Relaxed surfaces of UCo2B2 (I4/mmm)

Miller indices refer to the conventional cell with roughly a = 3.5 Å, c = 9.3 Å. A slab's termination, or an adsorbate's site, needn't be the most stable one. Unless it was free, the lattice is the bulk crystal's, which may come from another functional.

A (103) slab (20 B, 20 Co and 10 U atoms), relaxed in r2SCAN with the first 14 atoms held:
50
Lattice="7.0777 0 0 1.7693 7.0213 0 0 0 25.8434" pbc="T T F"
Co 1.77 1.837 11.184
Co 5.308 1.837 11.184
Co 3.539 0.499 12.343
Co 7.078 0.499 12.343
B 1.769 5.546 12.766
B 5.308 5.546 12.766
U 3.539 3.341 12.922
U 7.078 3.341 12.922
B 1.77 1.135 13.077
B 5.308 1.135 13.077
Co 3.539 6.182 13.501
Co 7.078 6.182 13.501
Co 1.77 4.845 14.659
Co 5.308 4.845 14.659
Co 3.536 6.103 8.085
Co 7.075 6.103 8.085
U 1.779 1.942 8.289
U 5.318 1.942 8.289
B 3.534 4.112 8.315
B 7.073 4.112 8.315
B 1.772 6.843 8.823
B 5.31 6.843 8.823
Co 1.761 4.656 8.989
Co 5.3 4.656 8.989
Co 3.537 3.218 10.098
Co 7.076 3.218 10.098
B 3.54 1.112 10.271
B 7.079 1.112 10.271
U 3.543 6.054 10.698
U 7.082 6.054 10.698
B 1.77 3.841 10.832
B 5.309 3.841 10.832
B 1.769 2.84 15.012
B 5.308 2.84 15.012
U 3.535 0.627 15.146
U 7.074 0.627 15.146
B 3.538 5.569 15.572
B 7.077 5.569 15.572
Co 3.541 3.463 15.745
Co 7.08 3.463 15.745
Co 1.778 2.025 16.855
Co 5.317 2.025 16.855
B 3.537 6.86 17.021
B 7.076 6.86 17.021
B 3.544 2.569 17.528
B 7.083 2.569 17.528
U 1.76 4.739 17.554
U 5.299 4.739 17.554
Co 3.542 0.578 17.758
Co 7.08 0.578 17.758

A (001) slab (12 B, 12 Co and 6 U atoms, net moment 0.5 μB), relaxed in r2SCAN with the first 10 atoms held:
30
Lattice="5.0048 0 0 0 5.0047 0 0 0 27.8805" pbc="T T F"
B 2.502 0 12.306
B 0 2.502 12.306
Co 1.251 1.251 13.277
Co 3.754 1.251 13.277
Co 1.251 3.753 13.277
Co 3.754 3.753 13.277
B 0 0 14.248
B 2.502 2.502 14.248
U 2.502 0 15.575
U 0 2.502 15.575
B 0 0 7.977
B 2.502 2.502 7.977
Co 1.251 1.251 8.708
Co 3.754 1.251 8.708
Co 1.251 3.753 8.708
Co 3.754 3.753 8.708
B 2.502 0 9.598
B 0 2.502 9.598
U 0 0 10.98
U 2.502 2.502 10.981
B 0 0 16.826
B 2.502 2.502 16.826
Co 1.252 1.251 17.825
Co 3.753 1.251 17.825
Co 1.252 3.754 17.825
Co 3.753 3.754 17.825
B 2.502 0 18.896
B 0 2.502 18.89
U 0 0 20.016
U 2.502 2.502 20.02

A (114) slab (32 B, 32 Co and 16 U atoms, net moment 0.2 μB), relaxed in r2SCAN:
80
Lattice="5.0048 0 0 0 13.5892 0 0 0 28.96" pbc="T T F"
U 0 0.468 7.952
B 2.502 1.135 8.793
B 0 11.278 8.847
Co 1.312 2.755 8.861
Co 3.693 2.755 8.861
B 0 8.121 8.913
Co 1.217 9.661 8.895
Co 3.788 9.661 8.895
B 2.502 4.341 8.973
U 0 5.208 9.208
U 2.502 12.004 9.355
B 2.502 5.734 10.194
Co 1.291 7.485 10.224
Co 3.714 7.485 10.224
B 0 2.416 10.336
B 2.502 9.187 10.326
B 0 12.623 10.286
Co 1.248 0.7 10.367
Co 3.757 0.7 10.367
U 2.502 3.104 11.217
U 0 9.932 11.152
B 0 7.111 11.707
B 2.502 0.383 11.922
B 0 3.926 11.947
Co 1.248 5.552 11.854
Co 3.756 5.552 11.854
Co 1.258 12.375 11.943
Co 3.746 12.375 11.943
B 2.502 10.748 12.001
U 0 1.24 12.848
U 2.502 8.038 12.784
B 2.502 5.294 13.405
B 0 12.091 13.48
Co 1.242 3.727 13.607
Co 3.763 3.727 13.607
Co 1.258 10.525 13.625
Co 3.747 10.525 13.625
B 2.502 2.14 13.784
B 0 8.961 13.778
U 0 6.227 14.428
U 2.502 13.001 14.532
B 0 3.499 15.176
B 2.502 10.267 15.182
Co 1.245 8.703 15.335
Co 3.76 8.703 15.335
Co 1.26 1.912 15.353
Co 3.744 1.912 15.353
B 2.502 7.137 15.48
B 0 0.345 15.555
U 2.502 4.399 16.112
U 0 11.19 16.176
B 2.502 1.713 17.013
B 0 5.256 17.038
Co 1.244 6.853 17.017
Co 3.761 6.853 17.017
B 0 8.48 16.959
Co 1.254 0.087 17.106
Co 3.751 0.087 17.106
B 2.502 12.117 17.253
U 0 2.535 17.743
U 2.502 9.296 17.808
B 2.502 3.223 18.624
Co 1.254 4.939 18.593
Co 3.75 4.939 18.593
B 0 10.041 18.634
B 2.502 6.605 18.674
Co 1.212 11.743 18.736
Co 3.793 11.743 18.736
B 0 13.494 18.766
U 0 7.224 19.605
U 2.502 0.431 19.752
B 0 1.298 19.987
B 2.502 11.107 20.047
Co 1.191 2.884 20.099
Co 3.814 2.884 20.099
B 2.502 7.95 20.113
Co 1.286 9.567 20.065
Co 3.719 9.567 20.065
B 0 4.504 20.166
U 2.502 5.171 21.008

A (116) slab (16 B, 16 Co and 8 U atoms, net moment 0.5 μB), relaxed in r2SCAN:
40
Lattice="5.0047 0 0 0 8.8022 0 0 0 24.916" pbc="T T F"
B 0 5.398 7.986
U 0 8.363 7.992
Co 1.219 3.883 8.232
Co 3.786 3.883 8.232
B 0 2.282 8.568
B 2.502 7.777 9.02
U 2.502 1.732 9.221
Co 1.271 6.165 9.24
Co 3.734 6.165 9.24
B 2.502 4.548 9.613
B 0 1.234 10.149
Co 1.247 8.382 10.502
Co 3.758 8.382 10.502
U 0 3.963 10.608
B 0 6.804 10.666
B 2.502 3.339 11.574
Co 1.241 1.721 11.797
Co 3.764 1.721 11.797
U 2.502 6.142 11.824
B 2.502 0.146 11.982
B 0 5.454 12.932
Co 1.257 3.876 13.132
Co 3.748 3.876 13.132
U 0 8.253 13.085
B 0 2.256 13.365
B 2.502 7.604 14.24
U 2.502 1.638 14.303
Co 1.255 6.027 14.408
Co 3.75 6.027 14.408
B 2.502 4.383 14.779
B 0 1.065 15.284
U 0 3.878 15.691
Co 1.233 8.247 15.666
Co 3.772 8.247 15.666
B 0 6.637 15.887
B 2.502 3.313 16.335
Co 1.275 1.718 16.692
Co 3.73 1.718 16.692
B 2.502 0.204 16.927
U 2.502 6.069 16.926

A (112) slab (12 B, 12 Co and 6 U atoms), relaxed in r2SCAN:
30
Lattice="5.0047 0 0 0 5.2328 0 0 0 27.6772" pbc="T T F"
U 0 2.197 8.217
B 2.502 3.107 8.154
Co 1.337 4.738 8.493
Co 3.668 4.738 8.493
B 2.502 1.342 8.85
B 0 4.667 9.945
Co 1.252 0.986 10.511
Co 3.753 0.986 10.511
U 2.502 3.582 10.622
B 0 2.439 11.128
B 2.502 0.751 12.062
Co 1.245 2.179 12.733
Co 3.759 2.179 12.733
U 0 4.808 12.738
B 2.502 3.612 13.391
B 0 1.924 14.288
U 2.502 0.728 14.941
Co 1.257 3.357 14.946
Co 3.748 3.357 14.946
B 0 4.784 15.617
B 2.502 3.097 16.551
U 0 1.953 17.057
Co 1.25 4.549 17.168
Co 3.754 4.549 17.168
B 2.502 0.868 17.734
B 0 4.194 18.829
Co 1.166 0.797 19.186
Co 3.839 0.797 19.186
B 0 2.428 19.525
U 2.502 3.338 19.462

A (105) slab (28 B, 28 Co and 14 U atoms), relaxed in r2SCAN:
70
Lattice="7.0777 0 0 -1.7697 9.9696 0 0 0 26.8391" pbc="T T F"
U -0.001 0.251 7.903
B 5.304 2.374 8.349
B 1.767 2.381 8.351
Co 1.761 4.326 8.521
Co 5.314 4.327 8.517
Co -0.006 2.734 9.078
Co 3.537 2.7 9.076
U 5.306 6.939 9.34
U 1.773 7.003 9.309
B 0.005 4.836 9.4
B 3.535 4.799 9.363
B -0.037 9.045 9.714
B 3.568 9.049 9.711
Co 1.781 1.093 9.831
Co 5.292 1.096 9.83
Co 1.764 9.473 10.543
Co 5.303 9.48 10.615
B -0.003 1.522 10.686
B 3.539 1.513 10.68
U 1.772 3.684 11.068
U 5.303 3.689 11.072
B 0.008 5.798 11.095
B 3.528 5.797 11.104
Co -0.013 7.882 11.354
Co 3.543 7.88 11.351
Co 1.766 6.303 12.109
Co 5.304 6.299 12.108
B 1.767 8.316 12.191
B 5.306 8.312 12.249
U 1.768 0.538 12.647
U 5.308 0.538 12.648
B 0.001 2.697 13.005
B 3.537 2.708 13.016
Co 0 4.748 12.974
Co 3.536 4.754 12.977
B 1.768 5.223 13.823
B 5.309 5.213 13.812
Co 1.768 3.173 13.854
Co 5.31 3.167 13.85
U 0 7.383 14.182
U 3.538 7.383 14.18
B 1.77 9.579 14.579
B 5.309 9.575 14.637
Co 0.002 1.618 14.719
Co 3.542 1.622 14.72
Co 1.781 0.039 15.474
Co 5.303 0.041 15.477
B 1.761 2.124 15.733
B 5.318 2.124 15.724
U -0.004 4.237 15.76
U 3.543 4.233 15.755
B 1.772 6.4 16.144
B 5.307 6.408 16.149
Co 1.773 8.411 16.214
Co 5.313 8.418 16.286
Co -0.013 6.829 16.997
Co 3.554 6.825 16.999
B 0.036 8.845 17.114
B 3.509 8.842 17.117
B 1.763 3.084 17.427
U -0.004 0.918 17.52
U 3.541 0.982 17.489
B 5.311 3.122 17.463
Co 1.774 5.187 17.75
Co 5.31 5.222 17.753
Co 0.007 3.595 18.305
Co 3.532 3.594 18.31
B 0.002 5.539 18.478
B 3.542 5.547 18.48
U 1.769 7.669 18.925
